Relaxed crystal structures

Fe5Pt6Al (Cmmm), relaxed in r2SCAN:
{"group": "Cmmm", "cell": {"a": 3.899, "b": 11.724, "c": 7.337}, "sites": [["Fe", "2a", 0, 0, 0], ["Fe", "4i", 0, 0.3369, 0], ["Fe", "4j", 0, 0.3238, 0.5], ["Pt", "4l", 0, 0.5, 0.264], ["Pt", "8n", 0, 0.1667, 0.246], ["Al", "2d", 0, 0, 0.5]]}

Fe3Pt4Ga (P4/mmm), relaxed in r2SCAN:
{"group": "P4/mmm", "cell": {"a": 3.921, "c": 7.342}, "sites": [["Fe", "1a", 0, 0, 0], ["Fe", "1c", 0.5, 0.5, 0], ["Fe", "1d", 0.5, 0.5, 0.5], ["Ga", "1b", 0, 0, 0.5], ["Pt", "4i", 0, 0.5, 0.2532]]}
